Relaxed crystal structures

Sr8Cu4Al28C (Pmm2), no spin, relaxed in r2SCAN:
{"group": "Pmm2", "cell": {"a": 8.765, "b": 8.762, "c": 11.276}, "sites": [["C", "1a", 0, 0, 0.4927], ["Sr", "1a", 0, 0, 0.2472], ["Sr", "1b", 0, 0.5, 0.2493], ["Sr", "1c", 0.5, 0, 0.2503], ["Sr", "1d", 0.5, 0.5, 0.2395], ["Sr", "4i", 0.253, 0.2528, 0.7596], ["Cu", "2g", 0, 0.2727, 0.0028], ["Cu", "2h", 0.5, 0.2299, -0.0004], ["Al", "2e", 0.271, 0, 0.0009], ["Al", "2f", 0.233, 0.5, -0.0007], ["Al", "2e", 0.2355, 0, 0.4909], ["Al", "2f", 0.2585, 0.5, 0.5001], ["Al", "2g", 0, 0.2363, 0.4903], ["Al", "2h", 0.5, 0.2586, 0.5], ["Al", "1a", 0, 0, 0.6659], ["Al", "1b", 0, 0.5, 0.6277], ["Al", "1c", 0.5, 0, 0.6273], ["Al", "1d", 0.5, 0.5, 0.6474], ["Al", "4i", 0.2555, 0.2558, 0.3586], ["Al", "1a", 0, 0, 0.8985], ["Al", "1b", 0, 0.5, 0.8618], ["Al", "1c", 0.5, 0, 0.8604], ["Al", "1d", 0.5, 0.5, 0.89], ["Al", "4i", 0.2498, 0.2505, 0.1237]]}

Sr2CuAl7 (P-4m2), relaxed in revTPSS:
{"group": "P-4m2", "cell": {"a": 4.303, "c": 11.302}, "sites": [["Sr", "2g", 0, 0.5, 0.2442], ["Cu", "1a", 0, 0, 0], ["Al", "1b", 0.5, 0.5, 0], ["Al", "1c", 0.5, 0.5, 0.5], ["Al", "1d", 0, 0, 0.5], ["Al", "2g", 0, 0.5, 0.6414], ["Al", "2g", 0, 0.5, 0.8739]]}
